Relaxed surfaces of MgZnAs4 (F222)

Miller indices refer to the conventional cell with roughly a = 10.9 Å, b = 10.9 Å, c = 4.5 Å. A slab's termination, or an adsorbate's site, needn't be the most stable one. Unless it was free, the lattice is the bulk crystal's, which may come from another functional.

A (010) slab (24 As, 6 Mg and 6 Zn atoms), relaxed in r2SCAN with the first 14 atoms held:
36
Lattice="6.0346 0 0 -2.6637 8.3669 0 0 0 30.5426" pbc="T T F"
Zn 3.86 2.092 12.568
Zn -0.489 6.275 12.568
As 4.235 0.167 14.171
As 3.485 4.016 14.171
As -0.114 4.35 14.171
As -0.864 8.2 14.171
Mg 0.843 2.092 15.271
Mg 2.528 6.275 15.271
As 4.622 1.127 16.371
As 3.098 3.056 16.371
As 0.273 5.311 16.371
As -1.251 7.24 16.371
Zn 3.017 0 17.975
Zn -1.332 4.183 17.975
Zn 0.346 8.363 8.105
As 5.185 2.282 8.714
As -1.81 6.082 8.714
As 2.75 2.189 8.756
As 0.625 6.173 8.757
Mg -2.663 8.365 9.855
Mg 1.687 4.179 10.209
As 2.261 0.991 10.934
As 1.111 7.376 10.934
As -0.594 3.177 10.96
As 3.964 5.189 10.961
As 2.631 1.905 19.578
As 5.095 2.278 19.578
As -1.727 6.066 19.605
As 0.748 6.483 19.604
Mg 0.18 0.076 20.548
Mg 1.507 4.105 20.544
As 2.256 1.071 21.84
As -0.569 3.114 21.841
As 3.812 4.904 21.768
As 1.243 7.646 21.765
Zn -0.479 6.262 22.456

A (010) slab (24 As, 6 Mg and 6 Zn atoms), relaxed in r2SCAN:
36
Lattice="4.5102 0 0 0 11.1948 0 0 0 30.5426" pbc="T T F"
Zn 1.128 8.396 7.944
As 1.82 1.787 8.738
As 0.436 3.81 8.738
As 3.818 7.217 8.781
As 2.948 9.575 8.781
Mg 0.112 0.304 9.996
Mg 2.143 5.293 9.996
As 0.532 7.299 10.932
As 1.723 9.493 10.932
As 2.695 1.746 11.006
As 4.071 3.852 11.006
Zn 3.383 8.396 12.519
Zn 1.128 2.799 12.638
As 1.733 7.326 14.107
As 0.522 9.466 14.107
As 3.989 1.733 14.235
As 2.777 3.864 14.235
Mg 2.229 0 15.271
Mg 0.026 5.597 15.271
As 2.777 7.33 16.307
As 3.989 9.462 16.307
As 0.522 1.728 16.436
As 1.733 3.869 16.436
Zn 1.128 8.396 17.905
Zn 3.383 2.799 18.024
As 4.071 7.343 19.536
As 2.695 9.449 19.536
As 1.723 1.702 19.611
As 0.532 3.895 19.611
Mg 2.143 5.901 20.547
Mg 0.112 10.891 20.547
As 2.948 1.62 21.762
As 3.818 3.977 21.762
As 0.436 7.385 21.804
As 1.82 9.408 21.804
Zn 1.128 2.799 22.599

A (010) slab (12 As, 3 Mg and 3 Zn atoms), relaxed in r2SCAN with the first 6 atoms held:
18
Lattice="4.5102 0 0 -2.2551 5.5974 0 0 0 28.9387" pbc="T T F"
As -0.518 1.732 12.568
As 2.773 3.866 12.568
Mg 2.255 0 13.667
As 0.518 1.732 14.767
As 1.738 3.866 14.767
Zn -1.128 2.799 16.371
As 1.741 1.775 7.142
As 0.514 3.823 7.142
Mg 0 0 8.22
As 2.737 1.712 9.36
As -0.482 3.885 9.36
Zn 1.128 2.799 10.916
As 1.771 1.747 18.04
As 0.484 3.85 18.04
Mg 0 0 18.923
As 2.855 1.682 20.25
As -0.599 3.915 20.25
Zn 1.128 2.799 21.587

A (311) slab (20 As, 5 Mg and 5 Zn atoms), relaxed in r2SCAN with the first 9 atoms held:
30
Lattice="5.8589 0 0 2.604 8.3857 0 0 0 26.8304" pbc="T T F"
As 7.543 7.196 11.335
Zn 2.061 4.055 12.717
As 4.175 5.438 12.91
As 2.909 1.752 13.348
As 5.337 1.833 13.276
Mg 5.859 7.472 13.412
As 5.807 4.096 14.113
Zn 0.325 0.955 15.496
As 2.439 2.338 15.689
As 5.108 3.196 6.985
Zn 3.159 1.98 7.647
As 3.02 7.921 7.615
As 6.476 7.918 7.739
Mg 5.814 5.416 8.115
As 0.8 1.87 8.334
Zn 3.732 7.202 9.877
As 3.317 0.128 10.104
Mg 5.091 2.147 10.489
As 7.112 4.909 10.492
As 4.649 4.8 10.589
As 6.251 7.157 16.055
Mg 4.025 4.411 16.213
As 3.82 7.071 16.219
As 4.122 1.02 16.933
Mg 1.921 1.448 18.344
Zn 7.059 6.248 18.283
As 2.237 4.01 18.564
As 3.356 7.55 18.622
As 4.493 4.007 19.142
As 5.059 6.258 19.739

A (100) slab (24 As, 6 Mg and 6 Zn atoms), relaxed in r2SCAN with the first 14 atoms held:
36
Lattice="5.8589 0 0 -2.387 8.3254 0 0 0 31.1121" pbc="T T F"
Mg 0.868 2.081 12.757
Mg 2.604 6.244 12.757
As 1.214 0.054 14.489
As 0.522 4.108 14.489
As 2.95 4.217 14.489
As 2.258 8.271 14.489
Zn 3.797 2.081 15.556
Zn -0.325 6.244 15.556
As 1.684 1.18 16.623
As 0.052 2.982 16.623
As 3.42 5.343 16.623
As 1.788 7.145 16.623
Mg 0 0 18.355
Mg 1.736 4.163 18.355
Mg 2.552 8.315 8.28
As 2.16 2.191 8.843
As 1.311 6.032 8.796
As 3.781 6.147 8.794
As -0.229 2.282 8.899
Zn 2.778 0.011 9.971
Zn 4.639 4.209 10.148
As -1.656 7.397 10.944
As 5.013 0.937 10.99
As 2.524 3.271 11.032
As 0.913 5.124 11.049
As -0.428 2.019 20.047
As 2.019 2.172 20.083
As 1.355 6.172 20.125
As 3.803 6.338 20.163
Zn 3.003 0.121 21.014
Zn 4.461 4.123 21.17
As 0.775 4.827 22.212
As 5.124 1.054 22.3
As 2.484 3.157 22.293
As -1.453 7.573 22.276
Mg 2.037 6.862 22.861

A (131) slab (20 As, 5 Mg and 5 Zn atoms), relaxed in r2SCAN with the first 9 atoms held:
30
Lattice="6.0346 0 0 -2.5282 8.2837 0 0 0 26.7065" pbc="T T F"
As 0.408 7.787 11.15
Mg 2.664 6.338 11.354
As -0.273 1.211 12.622
Zn -0.354 4.573 13.402
As 0.021 7.078 13.443
As 3.62 7.331 13.661
As 1.251 2.672 13.881
Mg 3.506 1.224 14.085
As 4.076 4.38 15.353
As 0.327 3.244 7.087
As 0.773 1.021 7.82
As 3.088 0.853 8.148
As 1.957 4.623 8.257
Zn 0.751 6.737 8.435
Mg 4.249 3.224 8.629
As -1.197 6.345 9.906
Zn 1.466 1.45 10.637
As 1.631 3.957 10.613
As -0.803 4.185 10.944
As 0.872 1.942 16.197
Zn -2.108 7.708 16.218
As 4.438 2.207 16.382
As -0.428 5.805 16.634
Mg 1.882 4.421 16.879
As 2.436 7.53 18.247
Zn -0.505 2.723 18.643
Mg -0.138 7.725 18.857
As -0.889 5.119 18.968
As 2.718 5.303 19.206
As 0.28 0.722 19.675

A (010) slab (48 As, 12 Mg and 12 Zn atoms), relaxed in r2SCAN:
72
Lattice="9.0204 0 0 4.5102 11.1948 0 0 0 30.5426" pbc="T T F"
Zn 2.656 3.548 8.325
As 1.705 1.332 8.416
Zn 8.47 2.333 8.37
As 6.123 1.75 8.6
As 9.296 4.676 8.61
As 5.047 3.959 8.66
As 7.228 9.145 8.684
As 3.991 7.35 8.801
As 8.999 7.408 8.793
As 11.764 9.455 8.832
Mg 9.024 10.922 9.654
Mg 6.761 5.869 9.798
Mg 4.501 11.007 10.005
Mg 2.385 5.838 10.217
As 2.677 1.571 10.723
As 7.243 1.778 10.815
As 3.938 3.768 10.856
As 8.478 4.022 10.888
As 6.384 9.373 10.945
As 4.955 7.332 11.034
As 10.825 9.541 11.088
As 9.551 7.368 11.161
Zn 1.127 2.769 12.373
Zn 5.621 2.774 12.464
Zn 7.879 8.43 12.679
Zn 12.405 8.425 12.674
As 3.981 1.701 14.043
As 8.487 1.744 14.007
As 2.775 3.843 14.011
As 7.265 3.878 14.036
As 6.232 7.331 14.252
As 10.756 7.342 14.285
As 5.038 9.471 14.254
As 9.527 9.462 14.286
Mg 6.812 0.009 15.212
Mg 4.441 5.597 15.246
Mg 8.964 5.597 15.246
Mg 6.812 11.185 15.281
As 5.038 1.723 16.239
As 9.527 1.732 16.207
As 1.735 3.852 16.208
As 6.232 3.863 16.241
As 7.265 7.315 16.457
As 11.796 7.351 16.482
As 8.487 9.45 16.486
As 3.981 9.492 16.45
Zn 3.384 2.769 17.819
Zn 7.879 2.764 17.814
Zn 5.621 8.42 18.029
Zn 10.147 8.425 18.12
As 9.551 3.826 19.332
As 1.804 1.653 19.405
As 6.384 1.821 19.548
As 4.955 3.862 19.459
As 8.478 7.172 19.605
As 3.938 7.426 19.637
As 7.243 9.416 19.678
As 11.698 9.623 19.769
Mg 2.385 5.356 20.276
Mg 4.501 0.187 20.488
Mg 6.761 5.325 20.695
Mg 9.024 0.272 20.839
As 2.743 1.739 21.661
As 3.991 3.844 21.692
As 8.999 3.785 21.699
As 7.228 2.049 21.809
As 5.047 7.235 21.833
As 9.296 6.517 21.883
As 6.123 9.444 21.893
Zn 8.47 8.861 22.123
As 10.725 9.862 22.077
Zn 11.677 7.646 22.168

A (100) slab (48 As, 12 Mg and 12 Zn atoms), relaxed in r2SCAN:
72
Lattice="9.0204 0 0 0 10.8151 0 0 0 31.1121" pbc="T T F"
Mg 8.508 1.622 8.291
Mg 5.045 9.192 8.295
As 6.009 1.006 8.519
As 7.543 9.811 8.516
As 1.931 1.146 8.849
As 0.503 4.331 8.837
As 4.026 6.482 8.838
As 2.601 9.669 8.849
As 5.182 4.358 8.853
As 8.368 6.456 8.853
Zn 3.533 2.819 9.857
Zn 0.997 7.996 9.856
Zn 8.152 3.09 10.545
Zn 5.394 7.721 10.549
As 5.146 1.092 10.81
As 8.404 9.723 10.808
As 0.571 1.067 10.961
As 1.778 4.284 10.991
As 2.751 6.53 10.993
As 3.958 9.747 10.962
As 6.176 4.337 11.103
As 7.374 6.478 11.103
Mg 6.775 10.812 12.622
Mg 2.264 10.814 12.736
Mg 0.082 5.403 12.805
Mg 4.446 5.408 12.806
As 4.025 1.116 14.406
As 8.501 1.086 14.408
As 0.504 9.693 14.404
As 5.049 9.723 14.407
As 2.768 4.301 14.541
As 7.307 4.314 14.507
As 1.761 6.507 14.541
As 6.243 6.495 14.507
Zn 1.091 2.7 15.533
Zn 5.664 2.701 15.533
Zn 3.438 8.108 15.531
Zn 7.887 8.108 15.533
As 2.768 1.1 16.525
As 1.762 9.709 16.523
As 7.307 1.088 16.558
As 6.243 9.721 16.558
As 4.025 4.286 16.66
As 8.501 4.315 16.657
As 0.504 6.523 16.659
As 5.049 6.494 16.657
Mg 0.084 -0.001 18.258
Mg 2.266 5.406 18.329
Mg 4.446 10.805 18.26
Mg 6.771 5.4 18.444
As 6.174 1.073 19.959
As 7.373 9.747 19.962
As 1.774 1.125 20.075
As 0.569 4.342 20.101
As 3.955 6.478 20.106
As 2.747 9.693 20.071
As 5.14 4.318 20.261
As 8.398 6.501 20.251
Zn 8.164 2.307 20.504
Zn 5.411 8.487 20.537
Zn 3.527 2.593 21.21
Zn 0.991 8.23 21.206
As 0.502 1.077 22.231
As 5.178 1.051 22.208
As 1.921 4.264 22.217
As 2.59 6.556 22.214
As 4.025 9.741 22.222
As 8.365 9.768 22.212
As 7.533 6.421 22.541
As 6.003 4.409 22.553
Mg 8.496 3.778 22.764
Mg 5.031 7.022 22.784
